Relaxed structures from a DFT study of O on As's site at the antiphase boundary on (110) in AlAs (F-43m)

They can include metastable forms and reference structures, such as a clean host or a free molecule. Learned potentials proposed many of the starting structures, and made any amorphous part.

A guest at one site (Al108As107O, charge +1), relaxed in r2SCAN:
216
Lattice="0 11.3577 0 -12.0466 0 0 0 0 36.3408" pbc="T T T"
Al -10.039 3.068 0.911
Al -6.023 3.068 0.908
Al -2.008 3.068 0.908
As -8.031 4.486 0.894
As -4.016 4.487 0.897
As 0 4.486 0.894
Al -10.039 8.748 0.907
Al -6.024 8.747 0.908
Al -2.008 8.747 0.908
As -8.031 10.165 0.898
As -4.016 10.165 0.894
As 0 10.165 0.898
Al -8.031 0.237 2.895
Al -4.016 0.236 2.891
Al 0 0.237 2.895
As -10.039 1.653 2.936
As -6.023 1.653 2.931
As -2.008 1.653 2.931
Al -8.032 5.917 2.888
Al -4.016 5.918 2.892
Al 0 5.917 2.888
As -10.039 7.334 2.93
As -6.024 7.333 2.932
As -2.007 7.333 2.932
Al -10.039 3.101 4.937
Al -6.023 3.104 4.93
Al -2.009 3.104 4.93
As -8.032 4.505 4.882
As -4.016 4.509 4.89
As 0 4.505 4.882
Al -10.039 8.782 4.931
Al -6.024 8.781 4.934
Al -2.007 8.781 4.934
As -8.031 10.187 4.895
As -4.016 10.184 4.889
As 0 10.187 4.895
As -10.039 1.575 6.914
As -6.021 1.578 6.901
As -2.01 1.578 6.901
As -10.039 7.249 6.897
As -6.025 7.25 6.903
As -2.006 7.25 6.903
Al -8.029 0.119 6.994
Al -4.016 0.117 6.984
Al -0.003 0.119 6.994
Al -8.032 5.788 6.98
Al -4.016 5.793 6.989
Al 0 5.788 6.98
Al -8.029 4.203 8.959
Al -4.016 4.222 8.98
Al -0.002 4.203 8.959
Al -8.031 9.889 8.975
Al -4.016 9.889 8.964
Al -0.001 9.889 8.975
As -10.039 2.75 9.082
As -6.018 2.749 9.067
As -2.014 2.749 9.067
As -10.039 8.432 9.055
As -6.023 8.433 9.063
As -2.009 8.433 9.063
Al -10.039 1.21 11.045
Al -6.015 1.209 11.02
Al -2.016 1.209 11.02
Al -10.039 6.911 11.014
Al -6.032 6.923 11.036
Al -1.999 6.923 11.036
As -8.029 5.508 11.052
As -4.016 5.519 11.09
As -0.002 5.508 11.052
As -4.016 11.147 11.083
As -8.029 11.173 11.085
As -0.002 11.173 11.085
As -6.025 2.648 13.028
As -2.007 2.648 13.028
As -10.039 2.682 13.049
Al -8.026 4.081 13.017
Al -4.016 4.063 13.046
Al -0.005 4.081 13.017
As -10.039 8.364 13.028
As -6.064 8.354 13.073
As -1.968 8.354 13.073
Al -4.016 9.729 13.075
Al -12.01 9.822 13.112
Al -8.068 9.822 13.112
Al -6.024 1.22 15.046
Al -2.008 1.22 15.046
As -12.013 5.456 15.043
As -8.065 5.456 15.043
Al -10.039 6.91 15
As -4.016 5.469 15.06
Al -6.036 6.875 15.053
Al -1.995 6.875 15.053
As -4.016 11.157 15.068
As -11.96 11.296 15.14
As -8.118 11.296 15.14
Al -10.039 1.565 15.241
O -10.039 2.962 16.575
Al -11.709 3.894 16.901
Al -8.369 3.894 16.901
As -6.146 2.644 17.043
As -1.885 2.644 17.043
Al -4.016 4.03 17.038
Al -12.019 9.725 17.026
Al -8.059 9.725 17.026
Al -4.016 9.713 17.047
As -10.039 8.283 17.055
As -6.044 8.305 17.054
As -1.988 8.305 17.054
As -11.962 5.32 18.951
As -8.116 5.32 18.951
As -4.016 5.431 19.037
Al -6.075 6.788 18.998
Al -1.957 6.788 18.999
As -4.016 11.142 19.037
Al -6.013 1.229 19.058
Al -2.018 1.229 19.058
Al -10.039 6.841 19.064
As -7.985 11.097 19.068
As -0.046 11.097 19.068
Al -10.039 0.855 19.557
Al -8.007 4.018 21.035
Al -0.024 4.018 21.035
As -6.028 8.213 21.039
As -2.003 8.213 21.039
Al -4.016 9.658 21.008
As -6.014 2.597 21.097
As -2.017 2.597 21.097
Al -4.016 4.028 21.055
As -10.039 8.258 21.083
Al -8.013 9.646 21.087
Al -0.018 9.646 21.087
As -10.039 2.624 21.166
As -8.031 5.424 23.03
As 0 5.424 23.03
As -4.016 11.065 23.016
Al -6.011 1.138 23.098
Al -2.021 1.138 23.098
As -4.016 5.427 23.051
Al -10.039 6.827 23.104
Al -6.022 6.83 23.096
Al -2.009 6.83 23.096
As -8.024 11.09 23.053
As -0.008 11.09 23.053
Al -10.039 1.124 23.166
As -10.039 2.691 25.08
As -6.018 2.676 25.053
As -2.013 2.676 25.053
Al -8.021 4.144 25.145
Al -0.011 4.144 25.145
As -10.039 8.362 25.061
As -6.023 8.364 25.057
As -2.009 8.364 25.057
Al -4.016 4.143 25.157
Al -8.029 9.818 25.17
Al -4.016 9.824 25.15
Al -0.002 9.818 25.17
Al -8.03 0.061 27.145
Al -4.016 0.061 27.133
Al -0.001 0.061 27.145
Al -8.029 5.737 27.131
Al -4.016 5.736 27.138
Al -0.003 5.737 27.131
As -10.039 1.519 27.241
As -6.023 1.52 27.226
As -2.009 1.52 27.226
As -10.039 7.193 27.226
As -6.022 7.197 27.224
As -2.009 7.197 27.224
Al -10.039 3.065 29.202
Al -6.023 3.062 29.195
Al -2.008 3.062 29.195
As -8.03 4.468 29.236
As -4.016 4.467 29.241
As -0.001 4.468 29.236
Al -10.039 8.737 29.194
Al -6.023 8.739 29.193
Al -2.009 8.739 29.193
As -8.032 10.143 29.243
As -4.016 10.145 29.235
As 0 10.143 29.243
Al -8.031 0.209 31.237
Al -4.016 0.209 31.232
Al 0 0.209 31.237
As -10.039 1.626 31.201
As -6.023 1.626 31.197
As -2.008 1.626 31.197
Al -8.031 5.889 31.233
Al -4.016 5.889 31.236
Al -0.001 5.889 31.233
As -10.039 7.304 31.198
As -6.023 7.306 31.197
As -2.008 7.306 31.197
Al -10.039 3.055 33.221
Al -6.023 3.054 33.218
Al -2.008 3.054 33.218
As -8.031 4.472 33.231
As -4.016 4.472 33.234
As 0 4.472 33.231
Al -10.039 8.734 33.219
Al -6.023 8.734 33.219
Al -2.008 8.734 33.219
As -8.031 10.151 33.235
As -4.016 10.152 33.231
As 0 10.151 33.235
Al -8.031 0.222 35.235
Al -4.016 0.222 35.232
Al 0 0.222 35.235
As -10.039 1.642 35.237
As -6.023 1.642 35.235
As -2.008 1.642 35.235
Al -8.031 5.9 35.232
Al -4.016 5.9 35.234
Al 0 5.9 35.232
As -10.039 7.32 35.235
As -6.024 7.32 35.235
As -2.008 7.32 35.235
